Relaxed structures: In0.375Ga0.625As/AlAs on In0.125Ga0.875As(001)

Each layer is strained to the substrate's lattice, and an alloy is one quasirandom cell.

A superlattice of the two layers (Al24As48Ga15In9), relaxed in r2SCAN:
96
Lattice="8.0681 0 0 0 8.0681 0 0 0 34.6574" pbc="T T T"
Ga 0 4.082 0.692
Ga 4.034 4.072 0.693
Ga 4.034 8.022 0.707
In 0 8.039 0.754
As 2.02 4.123 2.097
As 6.048 4.123 2.097
As 2.137 7.972 2.227
As 5.931 7.972 2.227
In 2.062 2.054 3.675
In 6.006 2.054 3.675
Ga 2.056 6.005 3.664
Ga 6.012 6.005 3.664
As 0 6.041 5.02
As 4.034 5.941 5.148
As 0 2.005 5.21
As 4.034 2.124 5.34
In 0 4.074 6.738
In 0 8.008 6.745
In 4.034 8.022 6.747
Ga 4.034 4.079 6.754
As 2.118 4.056 8.263
As 5.95 4.056 8.262
As 2.018 8.061 8.381
As 6.05 8.061 8.381
Ga 2.054 2.06 9.716
Ga 6.014 2.06 9.716
Ga 2.054 6.021 9.715
Ga 6.014 6.021 9.715
As 0 5.948 11.035
As 0 2.139 11.077
As 4.034 2.023 11.202
As 4.034 6.049 11.157
In 0 8.052 12.545
Ga 0 4.075 12.573
Ga 4.034 4.067 12.594
Ga 4.034 8.037 12.593
As 2.013 4.123 13.99
As 6.056 4.123 13.99
As 2.1 7.982 14.066
As 5.969 7.982 14.066
In 2.033 2.038 15.544
In 6.035 2.038 15.544
Ga 2.032 6.033 15.527
Ga 6.037 6.033 15.527
As 0 6.047 16.948
As 4.034 6.029 16.979
As 0 2.017 17.143
As 4.034 2.029 17.177
Al 0 4.073 18.442
Al 0 8.024 18.436
Al 4.034 8.022 18.445
Al 4.034 4.074 18.477
As 2.008 4.06 19.864
As 6.06 4.06 19.864
As 2.015 8.036 19.85
As 6.054 8.036 19.85
Al 2.014 2.012 21.236
Al 6.054 2.012 21.236
Al 2.014 6.051 21.288
Al 6.054 6.051 21.288
As 4.034 2.014 22.649
As 0 2.013 22.653
As 4.034 6.049 22.684
As 0 6.05 22.69
Al 0 0.005 24.075
Al 4.034 0.005 24.073
Al 0 4.024 24.075
Al 4.034 4.025 24.074
As 2.016 0.001 25.479
As 6.052 0.001 25.479
As 2.017 4.029 25.483
As 6.051 4.029 25.483
Al 2.015 2.012 26.886
Al 6.054 2.012 26.886
Al 2.015 6.052 26.887
Al 6.053 6.052 26.887
As 0 2.014 28.294
As 4.034 2.007 28.281
As 0 6.051 28.303
As 4.034 6.059 28.291
Al 0 0.006 29.71
Al 4.034 0.006 29.706
Al 0 4.026 29.704
Al 4.034 4.026 29.671
As 2.018 0.013 31.12
As 6.05 0.013 31.12
As 2.036 4.019 31.088
As 6.032 4.019 31.088
Al 2.032 2.031 32.538
Al 6.036 2.031 32.538
Al 2.031 6.037 32.482
Al 6.037 6.037 32.482
As 0 5.979 33.829
As 0 2.103 33.911
As 4.034 6.051 33.897
As 4.034 2.011 33.982
